Relaxed structures: Pm-3m LaPd3(111) on P63/mmc BN(0001)

3 cells of LaPd3(111) on 16 of BN(0001), with [11-2] along [11-20]; the film is strained by −2.3% and −2.3% in the plane and +2.4% along its normal. The learned potential PET-MAD placed the film on the substrate, for up to three pairs of terminations. DFT then relaxed up to 6 Å on each side of the interface, with the rest of the substrate held and the rest of the film rigid, and the same atoms of each slab alone.

The strained slab of Pm-3m LaPd3(111) alone (15 La and 45 Pd atoms), relaxed in r2SCAN+rVV10:
60
Lattice="10.0092 0 0 -5.0046 8.6682 0 0 0 24" pbc="T T F"
La 3.858 2.885 6.841
La -1.147 5.774 6.841
La 3.858 8.664 6.841
Pd 6.356 1.428 7.185
Pd 1.346 1.465 7.191
Pd -1.115 2.887 7.19
Pd 1.352 4.317 7.185
Pd 6.351 4.355 7.191
Pd 3.89 5.777 7.19
Pd -3.653 7.206 7.185
Pd 1.346 7.244 7.191
Pd -1.115 8.666 7.19
Pd 7.221 0.004 9.531
Pd -0.32 1.421 9.53
Pd 4.692 1.464 9.531
Pd 2.216 2.894 9.531
Pd 4.685 4.31 9.53
Pd -0.312 4.354 9.531
Pd -2.788 5.783 9.531
Pd -0.32 7.2 9.53
Pd 4.692 7.243 9.531
La 2.199 0.004 9.557
La 7.203 2.893 9.557
La 2.199 5.783 9.557
Pd 3.031 1.443 12.001
Pd 8.035 1.443 12.001
La 0.528 2.888 12.001
Pd 5.533 2.888 12.001
Pd -1.974 4.333 12.001
Pd 3.03 4.333 12.001
Pd 0.528 5.777 12.001
La 5.533 5.777 12.001
Pd -1.974 7.222 12.001
Pd 3.03 7.222 12.001
Pd -4.476 8.667 12.001
La 0.528 8.667 12.001
La 8.87 0.002 14.436
La 3.866 2.891 14.436
La -1.139 5.78 14.436
Pd 3.833 0.003 14.478
Pd 1.377 1.42 14.477
Pd 6.382 1.473 14.479
Pd -1.171 2.892 14.478
Pd 6.381 4.309 14.477
Pd 1.377 4.363 14.479
Pd 3.833 5.781 14.478
Pd 1.377 7.199 14.477
Pd -3.627 7.252 14.479
Pd 7.185 0.004 16.814
Pd 4.702 1.436 16.813
Pd -0.3 1.459 16.815
Pd 2.18 2.894 16.814
Pd -0.302 4.325 16.813
Pd 4.705 4.348 16.815
Pd -2.824 5.783 16.814
Pd -0.3 7.238 16.815
Pd 4.702 7.215 16.813
La 2.193 0.009 17.154
La 7.197 2.899 17.154
La 2.193 5.788 17.154
